Relaxed structures: Fm-3m Au(111) on Fm-3m VH2(111)

7 cells of Au(111) on 7 of VH2(111), with [1-32] along [2-31]; the film is strained by +1.7% and +1.7% in the plane and −2.3% along its normal. The learned potential PET-MAD placed the film on the substrate, for up to three pairs of terminations. DFT then relaxed up to 6 Å on each side of the interface, with the rest of the substrate held and the rest of the film rigid, and the same atoms of each slab alone.

The interface (Au35H56V28), relaxed in r2SCAN+rVV10:
119
Lattice="-1.4785 7.6824 0 -5.9139 -5.1216 0 0 0 33.6" pbc="T T F"
H -5.914 -3.425 6.926
H -4.435 -0.864 6.926
H -1.478 -0.864 6.926
H -5.914 1.697 6.926
H -2.957 1.697 6.926
H -4.435 4.258 6.926
H -1.478 4.258 6.926
V -4.434 -2.569 7.694
V -5.913 -0.009 7.694
V -2.956 -0.008 7.694
V -4.434 2.552 7.694
V -1.477 2.552 7.694
V -2.956 5.113 7.694
V -1.477 7.674 7.694
H -5.915 -1.716 8.22
H -2.958 -1.716 8.22
H -4.437 0.845 8.22
H -1.48 0.845 8.22
H -5.915 3.406 8.22
H -2.958 3.406 8.22
H -1.48 5.967 8.22
H -4.437 -2.563 9.434
H -5.916 -0.002 9.434
H -2.959 -0.002 9.434
H -0.002 -0.002 9.434
H -4.437 2.558 9.434
H -1.48 2.558 9.434
H -2.959 5.119 9.434
V -5.916 -1.708 10.043
V -2.959 -1.708 10.043
V -4.438 0.853 10.043
V -1.481 0.852 10.043
V -5.916 3.413 10.043
V -2.959 3.413 10.043
V -1.481 5.974 10.043
H -5.916 -3.417 10.634
H -4.438 -0.856 10.634
H -1.481 -0.856 10.634
H -5.916 1.705 10.634
H -2.959 1.705 10.634
H -4.438 4.265 10.634
H -1.481 4.265 10.634
H -2.961 -1.71 11.848
H -4.437 0.854 11.848
H -1.479 0.85 11.848
H -5.917 3.413 11.85
H -5.923 -1.712 11.852
H -2.958 3.419 11.852
H -1.475 5.969 11.852
V -5.916 -3.42 12.446
V -4.445 -0.857 12.442
V -1.476 -0.861 12.444
V -5.912 1.707 12.446
V -2.956 1.712 12.444
V -4.441 4.268 12.446
V -1.48 4.266 12.459
H -4.441 -2.562 13.044
H -5.917 0.001 13.048
H -2.959 -0.002 12.984
H -4.434 2.563 13.044
H -1.477 2.56 13.05
H -2.959 5.118 13.049
H -1.478 7.678 13.044
H -5.908 -3.45 14.253
H -1.478 -0.882 14.258
H -4.461 -0.84 14.258
H -5.887 1.731 14.252
H -2.931 1.726 14.259
H -4.469 4.282 14.252
H -1.478 4.269 14.293
V -2.957 0.003 14.748
V -4.483 -2.539 14.836
V -5.91 0.048 14.837
V -1.436 2.539 14.839
V -4.395 2.594 14.836
V -2.998 5.102 14.838
V -1.472 7.632 14.836
H -2.992 -1.674 15.403
H -1.484 0.81 15.408
H -4.391 0.872 15.405
H -5.914 3.416 15.371
H -5.929 -1.647 15.493
H -2.897 3.403 15.494
H -1.518 5.931 15.492
Au -6.122 -3.933 17.327
Au -5.38 1.776 17.32
Au -4.782 4.687 17.32
Au -5.653 -1.109 17.398
Au -2.588 2.841 17.397
Au -2.161 5.918 17.4
Au -2.979 -0.02 17.485
Au -5.057 -2.689 19.691
Au -2.335 -1.631 19.732
Au -4.697 0.251 19.731
Au -1.889 1.346 19.729
Au -6.996 2.092 19.691
Au -4.254 3.139 19.69
Au -1.497 4.254 19.675
Au -4.031 -1.352 22.008
Au -1.286 -0.254 22.008
Au -6.355 0.477 22.008
Au -3.609 1.575 22.008
Au -0.863 2.672 22.008
Au -5.932 3.404 22.008
Au -3.187 4.501 22.008
Au -3.393 -2.938 24.318
Au -5.716 -1.109 24.318
Au -2.971 -0.012 24.318
Au -0.225 1.086 24.318
Au -5.294 1.817 24.318
Au -2.548 2.915 24.318
Au -2.126 5.841 24.318
Au -5.082 -2.693 26.68
Au -2.337 -1.596 26.68
Au -4.66 0.233 26.68
Au -1.914 1.331 26.68
Au -6.983 2.062 26.68
Au -4.237 3.16 26.68
Au -1.492 4.257 26.68

The strained slab of Fm-3m Au(111) alone (Au35), relaxed in r2SCAN+rVV10:
35
Lattice="-1.4785 7.6824 0 -5.9139 -5.1216 0 0 0 22.4" pbc="T T F"
Au -3.412 -2.935 6.575
Au -5.734 -1.106 6.575
Au -2.987 -0.01 6.575
Au -0.243 1.087 6.575
Au -5.31 1.82 6.575
Au -2.566 2.917 6.575
Au -2.143 5.843 6.575
Au -5.094 -2.691 8.903
Au -2.348 -1.594 8.903
Au -4.67 0.236 8.902
Au -1.926 1.333 8.903
Au -6.995 2.064 8.902
Au -4.249 3.163 8.902
Au -1.502 4.26 8.903
Au -4.028 -1.351 11.199
Au -1.282 -0.253 11.199
Au -6.351 0.478 11.199
Au -3.605 1.576 11.199
Au -0.86 2.673 11.199
Au -5.929 3.405 11.199
Au -3.183 4.502 11.199
Au -5.713 -1.108 13.509
Au -2.967 -0.011 13.509
Au -0.221 1.087 13.509
Au -5.29 1.818 13.509
Au -2.545 2.916 13.509
Au -4.868 4.745 13.509
Au -2.122 5.843 13.509
Au -5.079 -2.692 15.872
Au -2.333 -1.595 15.872
Au -4.656 0.234 15.872
Au -1.911 1.332 15.872
Au -6.98 2.064 15.872
Au -4.234 3.161 15.872
Au -1.488 4.259 15.872
